Relaxed point defects in BaIn2Te4 (Cccm)

Each is one defect in a periodic cell, named by the atoms that it adds and removes. Nearby atoms may have rearranged, and its site needn't be the most stable one. Unless it was free, the lattice is the bulk crystal's, which may come from another functional.

Te in place of one Ba atom (Ba7In16Te33, charge +2), loosely relaxed in r2SCAN+rVV10:
56
Lattice="7.1767 12.0895 0 7.1767 -12.0895 0 7.1767 0 -12.1847" pbc="T T T"
In 17.965 -2.802 -12.162
In 17.951 2.85 -12.158
Te 12.474 5.191 -12.179
Te 16.229 6.956 -12.179
In 14.381 -8.986 -12.11
In 10.75 -2.829 -12.143
In 10.758 2.894 -12.14
In 14.351 8.999 -12.118
Te 8.828 -0.799 -11.865
Te 19.867 0.826 -11.945
Te 12.569 -3.046 -10.008
Te 16.133 3.045 -10.012
Te 8.977 2.891 -9.938
Te 12.58 9.252 -9.918
Ba 10.793 -6.071 -9.239
Ba 10.71 6.012 -9.189
Ba 14.339 0.022 -9.149
Te 7.113 -0.173 -8.714
Te 12.655 -9.452 -8.286
Te 16.083 -3.078 -8.338
Te 8.851 -2.745 -8.257
Te 12.621 3.063 -8.326
Te 9.172 -6.986 -6.151
Te 12.337 -5.086 -6.157
Te 5.544 -0.899 -6.222
Te 8.806 0.825 -6.247
In 10.788 2.914 -6.23
In 10.716 9.107 -6.232
In 10.784 -9.353 -6.088
In 14.342 -3.134 -6.104
In 14.348 3.143 -6.086
In 7.139 3.173 -6.058
Te 9.052 5.173 -6.113
Te 12.439 6.847 -6.135
In 7.196 -3.278 -6.01
In 10.728 -2.719 -6.038
Te 12.715 -0.797 -6.032
Te 15.977 0.805 -6.04
Te 12.481 2.976 -3.969
Te 9.02 9.11 -3.973
Te 8.95 -3.012 -3.866
Te 5.375 2.981 -3.903
Ba 10.779 -6.066 -3.039
Ba 7.191 0.012 -3.024
Ba 10.757 6.038 -3.022
Ba 14.364 0.015 -2.879
Te 5.326 -2.954 -2.185
Te 9.021 2.993 -2.191
Te 8.965 -9.057 -2.128
Te 12.597 -3 -2.129
Te 5.315 -6.945 -0.013
Te 9.101 -5.115 -0.009
In 7.154 -3.113 -0.026
Te 8.857 -0.817 -0.006
Te 5.489 0.873 -0.02
In 7.201 3.15 -0.03

Te in place of one Ba atom (Ba7In16Te33, charge -2), loosely relaxed in r2SCAN+rVV10:
56
Lattice="7.1767 12.0895 0 7.1767 -12.0895 0 7.1767 0 -12.1847" pbc="T T T"
In 14.361 -3.109 -12.162
Te 16.109 -0.821 -12.179
Te 12.7 0.893 -12.181
In 14.389 3.19 -12.182
Te 12.499 5.244 -12.153
In 14.446 -8.947 -12.064
Te 12.48 -6.886 -12.117
Te 8.889 -0.826 -12.133
In 10.784 2.93 -12.1
In 17.947 2.949 -12.13
Te 19.786 0.847 -12.043
Te 12.511 -2.961 -10.025
Te 16.146 3.06 -9.968
Te 12.583 9.104 -10.012
Te 9.072 2.927 -9.9
Ba 10.731 -6 -9.128
Ba 14.383 0.004 -9.133
Te 19.582 -0.016 -9.113
Ba 10.705 6.004 -9.13
Te 9.144 -2.916 -8.366
Te 16.153 -3.055 -8.288
Te 12.583 -9.134 -8.238
Te 12.54 2.969 -8.22
In 7.285 -3.217 -6.231
Te 5.467 -0.858 -6.224
In 10.794 -9.212 -6.054
Te 9.104 -6.919 -6.067
Te 12.494 -5.254 -6.086
In 14.398 -3.208 -6.072
In 10.783 -2.93 -6.118
Te 12.722 -0.906 -6.054
Te 8.857 0.835 -6.124
Te 16.076 0.832 -6.074
In 14.352 3.126 -6.062
Te 12.415 6.853 -6.137
In 10.774 9.154 -6.121
In 10.775 2.812 -6.001
In 7.207 3.176 -5.974
Te 9.221 5.2 -6.024
Te 9.039 -3.018 -3.911
Te 9.034 9.047 -3.905
Te 5.286 2.954 -3.81
Te 12.599 2.985 -3.832
Ba 7.279 0 -3.079
Ba 10.787 -6.056 -3.031
Ba 14.434 -0.021 -2.985
Ba 10.883 6.042 -3.026
Te 5.451 -2.982 -2.237
Te 12.511 -2.99 -2.223
Te 9.037 3.055 -2.16
Te 9.056 -9.094 -2.14
In 3.613 -2.822 -0.083
In 7.222 8.962 -0.058
Te 9.09 -5.182 -0.005
In 10.786 -2.9 -0.016
Te 9.176 6.914 -0.031

Te in place of one Ba atom (Ba7In16Te33, charge -4), relaxed in r2SCAN+rVV10:
56
Lattice="7.1767 12.0895 0 7.1767 -12.0895 0 7.1767 0 -12.1847" pbc="T T T"
Te 12.497 -6.902 -12.165
Te 16.133 -5.269 -12.176
Te 19.792 0.858 -12.154
In 10.796 2.924 -12.161
Te 16.24 6.949 -12.165
In 14.381 -9.009 -12.098
Te 8.837 -0.831 -12.069
In 14.294 8.998 -12.034
Te 12.527 -2.961 -10.064
Te 9.035 2.967 -9.989
Te 16.127 3.054 -10.046
Te 12.416 9.063 -9.967
Ba 10.744 -5.961 -9.121
Ba 14.395 -0.001 -9.104
Ba 10.751 6.016 -9.069
Te 6.994 -0.033 -8.788
Te 12.469 -8.862 -8.331
Te 9.09 -3.006 -8.266
Te 12.539 2.956 -8.17
Te 16.189 -3.016 -8.144
Te 8.813 0.821 -6.579
Te 5.469 -0.884 -6.467
In 7.22 3.168 -6.286
In 7.164 -3.188 -6.224
In 10.793 -9.091 -6.124
Te 9.036 -6.856 -6.062
In 10.77 -2.98 -6.058
Te 12.527 6.782 -6.077
Te 12.49 -5.237 -6.05
In 14.391 -3.186 -6.03
Te 12.667 -0.895 -6.035
Te 16.079 0.908 -6.05
In 14.318 3.177 -6.043
Te 9.113 5.208 -6.046
In 10.778 2.726 -5.743
In 10.746 9.19 -5.68
Te 5.462 3.042 -3.987
Te 8.928 -3.058 -3.923
Te 12.826 3.149 -3.679
Te 8.605 8.852 -3.615
Ba 7.229 0.008 -3.35
Ba 10.757 -6.063 -3.027
Ba 14.359 -0.032 -2.961
Ba 10.804 6.045 -3.044
Te 5.408 -2.986 -2.264
Te 8.977 3.034 -2.24
Te 9 -9.06 -2.14
Te 12.575 -3.071 -2.125
In 3.564 -2.821 -0.098
Te 8.839 -0.867 -0.062
Te 5.541 0.871 -0.074
In 7.195 3.166 -0.053
In 7.147 -3.143 -0.037
In 10.711 -2.989 -0.01
In 10.772 2.912 -0.037
Te 5.328 5.234 0

Te in place of one Ba atom (Ba7In16Te33, charge +1, atomic moments summing to 0.6 μB), loosely relaxed in r2SCAN+rVV10:
56
Lattice="7.1767 12.0895 0 7.1767 -12.0895 0 7.1767 0 -12.1847" pbc="T T T"
Te 16.24 6.96 -12.17
In 14.382 -9.011 -12.122
In 10.707 -2.796 -12.119
Te 19.823 0.837 -12.064
In 10.76 2.906 -12.138
In 14.283 8.945 -12.102
Te 8.723 -0.819 -11.833
Te 12.56 -3.004 -10.012
Te 8.986 2.924 -9.962
Te 16.158 3.047 -10.019
Te 12.458 9.019 -9.981
Ba 10.824 -6.07 -9.231
Ba 14.349 0.024 -9.155
Ba 10.664 5.987 -9.199
Te 7.078 -0.216 -8.73
Te 12.696 -9.467 -8.297
Te 16.074 -3.036 -8.329
Te 8.806 -2.8 -8.272
Te 12.579 3.075 -8.266
Te 9.208 -6.959 -6.171
Te 5.622 -0.885 -6.222
In 10.728 9.173 -6.236
In 10.822 -9.336 -6.123
Te 12.359 -5.086 -6.149
In 14.343 -3.115 -6.094
In 10.714 -2.733 -6.08
Te 12.697 -0.794 -6.052
Te 15.994 0.83 -6.05
In 10.832 2.956 -6.063
In 7.222 3.101 -6.069
In 14.381 3.177 -6.104
Te 9.053 5.192 -6.089
Te 12.394 6.87 -6.113
In 7.196 -3.307 -6.001
Te 8.965 0.868 -6.016
Te 9.027 9.146 -3.973
Te 8.974 -3.053 -3.877
Te 5.395 2.999 -3.935
Te 12.628 3.1 -3.897
Ba 10.788 -6.079 -3.06
Ba 7.245 0.036 -3.004
Ba 10.751 6.085 -3.015
Ba 14.331 0.022 -2.926
Te 12.576 -3.055 -2.164
Te 5.274 -2.893 -2.181
Te 8.995 3.044 -2.187
Te 8.988 -9.094 -2.14
Te 8.989 -5.183 -0.071
Te 5.324 -6.935 0
In 7.122 -3.103 -0.048
In 10.737 -2.941 -0.025
Te 8.881 -0.865 -0.008
Te 5.506 0.889 -0.008
In 10.776 2.88 -0.007
In 7.201 3.172 -0.017
Te 5.286 5.198 -0.005

Te in place of one Ba atom (Ba7In16Te33, charge -3, atomic moments summing to 0.6 μB), relaxed in r2SCAN+rVV10:
56
Lattice="7.1767 12.0895 0 7.1767 -12.0895 0 7.1767 0 -12.1847" pbc="T T T"
Te 12.486 -6.91 -12.16
Te 19.797 0.852 -12.151
In 10.774 2.925 -12.159
Te 12.496 5.224 -12.178
Te 16.228 6.954 -12.165
In 14.365 -9.009 -12.081
Te 8.84 -0.821 -12.031
In 14.306 9.012 -12.023
Te 12.54 -2.99 -10.052
Te 9.023 2.963 -9.976
Te 16.131 3.043 -10.042
Te 12.404 9.087 -9.968
Ba 10.745 -5.975 -9.119
Ba 14.363 0.031 -9.115
Ba 10.743 6.025 -9.117
Te 6.928 -0.121 -8.781
Te 12.458 -8.897 -8.306
Te 16.116 -3.067 -8.229
Te 9.104 -2.997 -8.237
Te 12.572 2.995 -8.198
Te 8.804 0.831 -6.475
Te 5.512 -0.887 -6.332
In 7.191 3.171 -6.253
In 7.217 -3.208 -6.171
In 10.778 -9.098 -6.101
Te 16.068 0.9 -6.057
Te 9.108 5.202 -6.057
Te 12.473 6.838 -6.075
Te 9.031 -6.849 -6.045
Te 12.513 -5.247 -6.039
In 14.37 -3.171 -6.038
In 10.791 -2.986 -6.033
Te 12.671 -0.884 -6.019
In 14.332 3.169 -6.041
In 10.735 9.17 -5.966
In 10.781 2.769 -5.862
Te 5.445 3.038 -3.964
Te 8.953 -3.065 -3.887
Te 8.847 8.98 -3.775
Te 12.742 3.109 -3.74
Ba 7.242 0.012 -3.254
Ba 10.773 -6.08 -3.021
Ba 10.792 6.038 -3.029
Ba 14.383 -0.005 -2.947
Te 5.388 -2.986 -2.243
Te 8.96 3.04 -2.232
Te 8.968 -9.053 -2.133
Te 12.614 -3.068 -2.133
In 3.561 -2.823 -0.066
Te 8.867 -0.887 -0.062
Te 5.522 0.873 -0.062
Te 8.961 -5.255 -0.018
In 7.144 -3.141 -0.037
In 10.736 -3 -0.025
In 10.768 2.895 -0.042
In 7.191 3.161 -0.037

Te in place of one In atom (Ba8In15Te33, charge +3), relaxed in r2SCAN+rVV10:
56
Lattice="7.1767 12.0895 0 7.1767 -12.0895 0 7.1767 0 -12.1847" pbc="T T T"
In 10.86 -2.861 -12.173
Te 8.918 -0.855 -12.163
Te 16.139 -0.883 -12.158
In 17.716 2.863 -12.156
In 10.878 2.951 -12.161
In 14.337 3.132 -12.156
Te 12.517 5.234 -12.165
In 14.421 8.962 -12.166
Te 12.13 -6.822 -12.096
In 14.383 -3.173 -12.14
Te 12.65 0.832 -12.101
Te 8.823 3.064 -10.174
Te 12.588 -3.071 -9.977
Te 12.605 9.061 -10.031
Te 16.066 3.013 -9.927
Ba 7.158 -0.082 -9.103
Ba 14.334 -0.061 -9.114
Ba 10.85 6.113 -9.135
Ba 10.612 -5.966 -8.984
Te 12.413 -9.108 -8.359
Te 16.174 -3.031 -8.27
Te 12.434 2.961 -8.26
Te 8.999 -2.953 -8.228
In 7.302 3.251 -6.603
In 10.686 -9.178 -6.135
Te 12.476 -5.216 -6.076
In 14.391 -3.18 -6.095
In 7.202 -3.119 -6.06
Te 12.691 -0.891 -6.057
Te 5.482 -0.847 -6.063
Te 15.998 0.861 -6.145
In 14.284 3.138 -6.105
Te 9.095 5.236 -6.137
Te 12.487 6.919 -6.101
In 10.766 9.197 -6.088
Te 9 -6.905 -6.024
In 10.783 -2.906 -6.041
Te 8.75 0.947 -6.049
In 10.775 2.892 -5.998
Te 8.983 -2.994 -3.882
Te 8.986 9.029 -3.906
Te 12.589 3.008 -3.845
Te 4.937 2.833 -3.695
Ba 10.809 -5.942 -3.053
Ba 14.451 -0.06 -3.099
Ba 10.775 6.049 -3.128
Ba 7.137 -0.061 -2.966
Te 9.559 -9.225 -2.476
Te 5.447 -3.081 -2.155
Te 12.656 -3.014 -2.151
Te 8.89 3.017 -2.202
Te 7.104 -8.768 -0.187
Te 9.065 -5.246 0.001
In 10.804 -2.963 -0.024
Te 12.685 1.015 -0.002
Te 9.272 6.83 -0.001

Te in place of one In atom (Ba8In15Te33, charge +1), relaxed in r2SCAN+rVV10:
56
Lattice="7.1767 12.0895 0 7.1767 -12.0895 0 7.1767 0 -12.1847" pbc="T T T"
Te 16.235 -5.217 -12.181
In 14.357 -3.151 -12.175
Te 12.675 0.841 -12.182
Te 19.743 0.831 -12.18
In 17.858 2.929 -12.174
Te 16.289 6.899 -12.183
In 14.361 8.934 -12.178
Te 12.562 -3.032 -10.009
Te 16.117 3.026 -9.987
Te 12.559 9.086 -10.016
Te 9.092 2.966 -9.943
Ba 10.714 -6.017 -9.083
Ba 7.171 -0.021 -9.113
Ba 14.352 -0.007 -9.136
Ba 10.8 6.086 -9.13
Te 12.566 -9.06 -8.285
Te 8.977 -3.001 -8.264
Te 16.163 -3.016 -8.283
Te 12.514 3.004 -8.283
In 10.761 -9.196 -6.124
Te 9.061 -6.909 -6.064
Te 12.452 -5.176 -6.093
In 7.191 -3.153 -6.087
In 14.37 -3.153 -6.114
In 10.75 -2.889 -6.074
Te 5.49 -0.864 -6.085
Te 12.664 -0.867 -6.097
Te 8.839 0.876 -6.088
Te 16.014 0.876 -6.097
In 10.76 2.894 -6.073
In 7.138 3.162 -6.075
In 14.314 3.164 -6.097
Te 9.061 5.181 -6.122
Te 12.447 6.916 -6.091
In 10.749 9.206 -6.091
Te 8.964 -3.027 -3.9
Te 5.321 2.999 -3.901
Te 12.548 3.029 -3.9
Te 8.959 9.068 -3.917
Ba 10.801 -6.021 -3.055
Ba 14.351 -0.035 -3.075
Ba 10.713 6.052 -3.097
Ba 7.177 -0.033 -3.043
Te 9.132 -9.139 -2.263
Te 5.407 -3.038 -2.177
Te 12.578 -3.024 -2.173
Te 8.965 3.022 -2.196
Te 7.201 -8.935 -0.014
Te 5.168 -6.826 0.001
In 3.616 -2.878 -0.01
In 10.776 -2.938 -0.011
Te 1.693 -0.86 -0.001
Te 8.917 -0.865 -0.003
In 3.66 2.907 0
In 7.188 3.14 -0.009
Te 5.311 5.201 0

Te in place of one In atom (Ba8In15Te33, charge +2, atomic moments summing to 0.6 μB), loosely relaxed in r2SCAN+rVV10:
56
Lattice="7.1767 12.0895 0 7.1767 -12.0895 0 7.1767 0 -12.1847" pbc="T T T"
In 14.368 -3.166 -12.168
Te 8.889 -0.854 -12.17
Te 16.126 -0.888 -12.174
Te 12.705 0.83 -12.151
In 10.918 2.927 -12.18
In 17.839 2.938 -12.166
In 14.393 3.136 -12.169
Te 12.541 5.22 -12.167
Te 16.375 6.875 -12.181
In 14.397 8.939 -12.171
Te 12.266 -6.784 -12.144
Te 8.987 2.994 -10.08
Te 12.581 -3.045 -9.997
Te 16.138 3.008 -9.959
Te 12.578 9.076 -10.025
Ba 7.164 -0.045 -9.086
Ba 14.34 -0.036 -9.128
Ba 10.799 6.102 -9.125
Ba 10.682 -5.988 -9.031
Te 12.55 -9.056 -8.288
Te 16.151 -3.027 -8.277
Te 12.411 2.962 -8.285
Te 8.976 -2.985 -8.248
In 10.689 -9.177 -6.181
Te 8.996 -6.9 -6.066
Te 12.453 -5.19 -6.08
In 14.363 -3.158 -6.104
In 7.18 -3.15 -6.08
In 10.748 -2.899 -6.053
Te 5.472 -0.869 -6.075
Te 12.656 -0.878 -6.084
Te 8.787 0.88 -6.054
Te 15.972 0.882 -6.141
In 7.092 3.156 -6.077
In 14.259 3.163 -6.119
Te 9.01 5.171 -6.103
Te 12.449 6.903 -6.102
In 10.745 9.19 -6.097
In 10.717 2.891 -6.029
Te 8.952 -3.033 -3.892
Te 5.139 2.914 -3.864
Te 12.553 3.016 -3.884
Te 8.962 9.057 -3.917
Ba 10.809 -5.99 -3.061
Ba 14.404 -0.049 -3.109
Ba 10.723 6.064 -3.127
Ba 7.16 -0.045 -3.022
Te 9.373 -9.216 -2.356
Te 5.42 -3.052 -2.171
Te 12.616 -3.014 -2.162
Te 8.962 2.999 -2.192
Te 7.248 -8.794 -0.145
Te 9.055 -5.247 -0.003
In 10.796 -2.962 -0.02
In 3.651 -2.856 0.001
Te 12.74 1.007 -0.005

Ba in place of one Te atom (Ba9In16Te31, charge +2), relaxed in r2SCAN+rVV10:
56
Lattice="7.1767 12.0895 0 7.1767 -12.0895 0 7.1767 0 -12.1847" pbc="T T T"
Te 8.969 -0.871 -12.153
Te 12.481 0.843 -12.165
In 10.482 2.889 -12.151
In 14.732 -9.011 -12.069
Te 12.593 -7.01 -12.096
In 17.972 -2.895 -12.148
In 18.028 2.804 -12.144
Te 16.308 -5.25 -12.048
Te 16.127 2.882 -10.059
Te 12.516 -3.147 -10.002
Te 12.613 9.158 -10.005
Ba 10.279 -6.094 -9.2
Ba 14.348 -0.099 -9.179
Ba 14.35 -6.062 -9.135
Ba 7.142 0.01 -9.142
Ba 11.397 6.079 -9.1
Te 12.563 -9.016 -8.295
Te 8.945 -2.971 -8.272
Te 12.622 2.898 -8.324
Te 16.229 -3.14 -8.241
Te 9.176 5.103 -6.298
Te 12.413 -5.212 -6.196
Te 16.116 0.804 -6.168
In 10.827 2.743 -6.169
In 10.78 -9.194 -6.055
Te 9.03 -6.952 -6.079
In 14.387 -3.199 -6.058
In 10.764 -2.855 -6.134
Te 5.444 -0.893 -6.078
Te 12.744 -0.9 -6.099
Te 8.838 0.803 -6.14
In 14.358 3.037 -6.079
In 7.193 3.105 -6.075
In 7.226 -3.107 -6.036
Te 12.582 6.867 -5.956
In 10.799 9.086 -5.995
Te 9.049 -2.99 -3.901
Te 12.525 2.9 -3.947
Te 5.429 3.046 -3.92
Te 8.964 8.921 -3.874
Ba 10.741 -6.082 -3.059
Ba 14.469 -0.009 -3.066
Ba 7.12 -0.021 -3.027
Ba 10.807 5.917 -3.027
Te 8.957 -9.05 -2.407
Te 5.422 -3.142 -2.182
Te 12.529 -3.015 -2.168
Te 9.037 2.918 -2.137
In 3.59 -3 -0.057
Te 5.225 5.069 -0.054
Te 8.979 6.879 -0.102
In 7.174 -3.212 -0.003
Te 8.84 -0.928 -0.001
Te 12.851 0.87 -0.007
In 7.131 3.017 -0.041
In 7.181 9.012 -0.041

Ba in place of one Te atom (Ba9In16Te31, charge +4), relaxed in r2SCAN+rVV10:
56
Lattice="7.1767 12.0895 0 7.1767 -12.0895 0 7.1767 0 -12.1847" pbc="T T T"
In 14.322 8.921 -12.172
In 14.309 -9.089 -12.074
Te 12.552 -6.944 -12.137
Te 16.226 -5.22 -12.148
In 17.953 -2.957 -12.104
In 10.848 -2.806 -12.091
Te 16.094 -0.85 -12.065
In 18.004 2.877 -12.088
In 10.514 3.385 -12.08
In 14.918 4.203 -12.103
Te 12.429 5.345 -12.103
Te 16.288 6.935 -12.129
In 14.396 -3.121 -12.048
Te 19.783 0.757 -12.043
Te 12.596 9.024 -9.962
Te 12.571 -2.929 -9.923
Te 8.963 2.974 -9.887
Te 16.192 3.079 -9.923
Ba 10.92 -6.075 -9.066
Ba 7.197 -0.102 -9.039
Ba 14.461 0.046 -9.029
Ba 10.706 6.092 -8.988
Te 12.645 3.08 -8.267
Te 12.619 -9.151 -8.184
Te 8.953 -3.129 -8.249
Te 16.216 -2.954 -8.244
Te 12.594 -0.889 -6.18
Te 9.04 0.845 -6.154
Te 9.181 -6.927 -6.061
Te 12.568 -5.222 -6.06
In 14.369 -3.106 -6.127
In 10.778 -3.012 -6.114
In 10.841 2.978 -6.101
In 10.784 9.145 -6.051
In 10.832 -9.217 -6.039
In 7.241 -3.261 -6.026
Te 16.014 0.868 -5.954
In 7.246 3.045 -6.031
In 14.364 3.235 -6.036
Te 9.047 5.169 -5.981
Te 12.458 6.867 -6.021
Te 5.572 -0.916 -5.937
Te 9.047 -3.16 -3.881
Te 12.578 3.115 -3.876
Te 8.922 9.096 -3.881
Te 5.464 2.861 -3.792
Ba 10.813 -6.088 -3.084
Ba 3.539 -0.064 -3.111
Ba 7.811 -0.054 -3.1
Ba 13.804 -0.044 -3.063
Ba 10.836 6.105 -3.004
Te 8.953 -9.155 -2.128
Te 12.526 -3.12 -2.134
Te 5.463 -2.885 -2.09
Te 9.047 3.106 -2.101
Te 1.682 -0.859 -0.07

Ba in place of one Te atom (Ba9In16Te31, charge -2), loosely relaxed in r2SCAN+rVV10:
56
Lattice="7.1767 12.0895 0 7.1767 -12.0895 0 7.1767 0 -12.1847" pbc="T T T"
Te 16.26 -5.149 -12.181
Te 8.659 -0.83 -12.175
Te 19.719 1.015 -12.183
In 17.788 3.025 -12.18
Te 12.445 5.077 -12.172
Te 15.793 6.558 -12.157
In 14.291 8.872 -12.171
In 10.736 2.664 -12.095
Te 16.116 3.158 -9.954
Te 12.49 9.156 -9.998
Te 8.741 3.241 -9.913
Te 12.776 -2.827 -9.842
Ba 10.739 -5.958 -9.183
Ba 7.099 0.108 -9.213
Ba 10.856 6.032 -9.231
Ba 14.759 0.079 -8.971
Te 9.044 -2.938 -8.308
Te 12.7 3.027 -8.288
Te 12.533 -9.017 -8.244
Te 16.252 -3.028 -8.228
Te 8.963 0.91 -6.295
In 10.842 2.967 -6.174
Te 12.536 -5.185 -6.094
In 7.263 -3.149 -6.133
In 14.432 -3.137 -6.076
In 10.847 -2.884 -6.109
Te 5.595 -0.835 -6.09
Te 12.764 -0.832 -6.102
In 7.222 3.188 -6.144
Te 9.127 5.236 -6.128
Te 12.512 6.917 -6.103
In 10.835 -9.15 -6.028
Te 9.14 -6.86 -6.033
In 14.398 3.199 -6.003
In 10.84 9.226 -6.05
Te 16.113 0.901 -5.909
Te 9.058 -3.062 -3.957
Te 5.495 2.984 -3.887
Te 12.505 3.076 -3.926
Te 9.018 9.151 -3.877
Ba 7.642 0.062 -3.231
Ba 14.266 0.092 -2.972
Ba 10.733 6.129 -3.004
Ba 10.866 -6.093 -2.943
Te 5.704 -2.874 -2.423
Te 8.831 -8.941 -2.24
Te 12.517 -2.947 -2.186
Te 8.96 3.152 -2.233
In 3.435 -3.414 -0.059
Ba 4.85 -0.45 -0.087
In 7.161 -8.836 -0.019
Te 5.224 -6.785 -0.008
In 7.131 -3.201 -0.007
In 10.722 -2.818 -0.011
Te 8.802 -0.76 -0.001
In 6.889 2.605 -0.003

Ba in place of one Te atom (Ba9In16Te31, charge +3, atomic moments summing to 0.5 μB), loosely relaxed in r2SCAN+rVV10:
56
Lattice="7.1767 12.0895 0 7.1767 -12.0895 0 7.1767 0 -12.1847" pbc="T T T"
Te 16.012 -0.94 -12.175
Te 12.564 0.775 -12.162
Te 12.516 -6.961 -12.098
In 17.961 -2.913 -12.134
Te 8.952 -0.856 -12.15
In 17.985 2.809 -12.117
Te 16.304 -5.278 -12.042
Te 12.504 -3.128 -10.006
Te 16.128 2.888 -10.011
Te 12.609 9.15 -10.003
Ba 10.247 -6.063 -9.149
Ba 14.332 -6.012 -9.109
Ba 14.397 -0.12 -9.127
Ba 7.114 -0.007 -9.113
Ba 11.404 6.087 -9.07
Te 12.573 -9 -8.296
Te 8.933 -2.957 -8.263
Te 12.629 2.89 -8.325
Te 16.248 -3.137 -8.228
Te 9.181 5.105 -6.299
Te 12.412 -5.199 -6.197
In 10.832 2.75 -6.178
In 10.798 -9.186 -6.057
In 14.39 -3.19 -6.056
In 10.757 -2.85 -6.132
Te 5.437 -0.89 -6.06
Te 12.734 -0.899 -6.101
Te 8.85 0.808 -6.149
Te 16.127 0.811 -6.108
In 14.35 3.028 -6.076
In 7.206 3.104 -6.082
Te 9.024 -6.962 -6.025
In 7.223 -3.099 -6.019
In 10.804 9.082 -5.972
Te 12.59 6.868 -5.938
Te 9.056 -2.991 -3.892
Te 12.517 2.89 -3.938
Te 5.449 3.054 -3.916
Te 8.952 8.927 -3.865
Ba 10.793 -6.018 -3.071
Ba 14.416 -0.075 -3.078
Ba 7.157 -0.042 -3.046
Ba 10.772 5.934 -3.045
Te 8.936 -9.041 -2.408
Te 5.421 -3.145 -2.183
Te 12.525 -3.02 -2.15
Te 9.039 2.899 -2.135
In 3.539 2.825 -0.275
In 7.345 -8.972 -0.089
In 3.585 -2.982 -0.068
Te 5.261 5.061 -0.055
Te 8.989 6.879 -0.087
In 7.167 -3.224 -0.002
Te 12.806 0.859 -0.001
In 7.18 3.005 -0.018
In 7.185 9.006 -0.028

Ba in place of one Te atom (Ba9In16Te31, charge +1, atomic moments summing to 0.6 μB), relaxed in r2SCAN+rVV10:
56
Lattice="7.1767 12.0895 0 7.1767 -12.0895 0 7.1767 0 -12.1847" pbc="T T T"
In 18.002 -2.855 -12.153
Te 8.987 -0.876 -12.163
In 18.023 2.805 -12.157
Te 12.431 -6.938 -12.107
Te 16.334 -5.229 -12.075
In 10.599 2.965 -11.932
In 14.656 -9.01 -11.754
Te 16.125 2.867 -10.058
Te 12.536 -3.158 -10.017
Te 12.626 9.151 -9.997
Ba 10.255 -6.101 -9.215
Ba 14.351 -6.143 -9.214
Ba 14.344 -0.101 -9.189
Ba 7.152 0.045 -9.204
Ba 11.391 6.035 -9.2
Te 12.522 -9.042 -8.289
Te 16.207 -3.158 -8.268
Te 8.955 -2.953 -8.287
Te 12.622 2.889 -8.331
Te 9.16 5.103 -6.322
Te 12.422 -5.231 -6.203
Te 8.835 0.809 -6.175
In 10.821 2.756 -6.177
In 14.385 -3.211 -6.072
In 7.223 -3.129 -6.064
In 10.771 -2.877 -6.137
Te 5.466 -0.9 -6.106
Te 12.74 -0.908 -6.083
Te 16.092 0.796 -6.125
In 14.35 3.041 -6.08
In 7.178 3.104 -6.091
In 10.767 -9.209 -6.041
Te 9.032 -6.959 -6.049
Te 12.549 6.863 -6.014
In 10.79 9.099 -6.037
Te 12.518 2.923 -3.951
Te 9.036 -3.02 -3.919
Te 5.429 3.022 -3.917
Te 8.971 8.952 -3.895
Ba 7.147 -0.034 -3.051
Ba 10.747 -6.122 -3.019
Ba 14.471 0.041 -3.019
Ba 10.782 5.929 -3.039
Te 5.434 -3.139 -2.196
Te 12.533 -3.004 -2.192
Te 9.053 2.906 -2.172
Te 8.92 -9.016 -2.136
In 3.593 -3.026 -0.064
In 7.16 3.008 -0.067
Te 5.429 5.179 -0.117
Te 8.955 6.884 -0.117
In 7.175 9.019 -0.053
In 7.191 -3.198 -0.02
Te 8.849 -0.916 -0.012
Te 5.395 0.815 -0.018
Te 12.729 0.792 -0.022

Ba in place of one Te atom (Ba9In16Te31, charge -1, atomic moments summing to 0.6 μB), relaxed in r2SCAN+rVV10:
56
Lattice="7.1767 12.0895 0 7.1767 -12.0895 0 7.1767 0 -12.1847" pbc="T T T"
Te 8.762 -0.917 -12.18
In 17.811 2.997 -12.179
Te 12.571 5.181 -12.174
Te 15.851 6.624 -12.177
In 14.236 8.875 -12.175
In 10.78 2.786 -12.111
Te 16.132 3.14 -9.958
Te 12.467 9.183 -10.001
Te 12.627 -2.855 -9.929
Te 8.771 3.239 -9.924
Ba 10.727 -6.009 -9.151
Ba 7.13 0.115 -9.213
Ba 10.879 6.037 -9.229
Ba 14.763 0.085 -8.944
Te 9.027 -2.96 -8.301
Te 12.697 3.013 -8.293
Te 12.544 -9.022 -8.244
Te 16.23 -3.046 -8.241
Te 8.974 0.901 -6.299
In 10.847 2.962 -6.17
Te 12.511 -5.178 -6.101
In 7.248 -3.156 -6.125
In 14.422 -3.146 -6.077
In 10.824 -2.884 -6.114
Te 5.579 -0.845 -6.084
Te 12.746 -0.845 -6.105
In 7.225 3.176 -6.14
Te 9.125 5.226 -6.132
Te 12.497 6.917 -6.092
In 10.823 9.222 -6.052
In 10.84 -9.153 -6.031
Te 9.14 -6.87 -6.035
In 14.401 3.187 -6.012
Te 16.125 0.894 -5.905
Te 9.035 -3.079 -3.943
Te 5.495 2.971 -3.882
Te 12.517 3.062 -3.929
Te 9.007 9.132 -3.884
Ba 7.634 0.067 -3.264
Ba 14.3 0.101 -2.972
Ba 10.725 6.069 -3.037
Ba 10.892 -6.098 -2.948
Te 5.515 -2.897 -2.309
Te 8.85 -8.932 -2.233
Te 12.495 -2.925 -2.189
Te 8.972 3.125 -2.225
Ba 4.928 -0.306 -0.068
In 7.171 -8.838 -0.016
Te 5.22 -6.804 -0.009
Te 9.088 -5.155 0
In 3.438 -3.367 -0.038
In 7.129 -3.223 -0.001
In 10.694 -2.81 -0.014
Te 8.741 -0.769 -0.004
Te 12.58 0.992 0.001
In 6.921 2.655 0.001
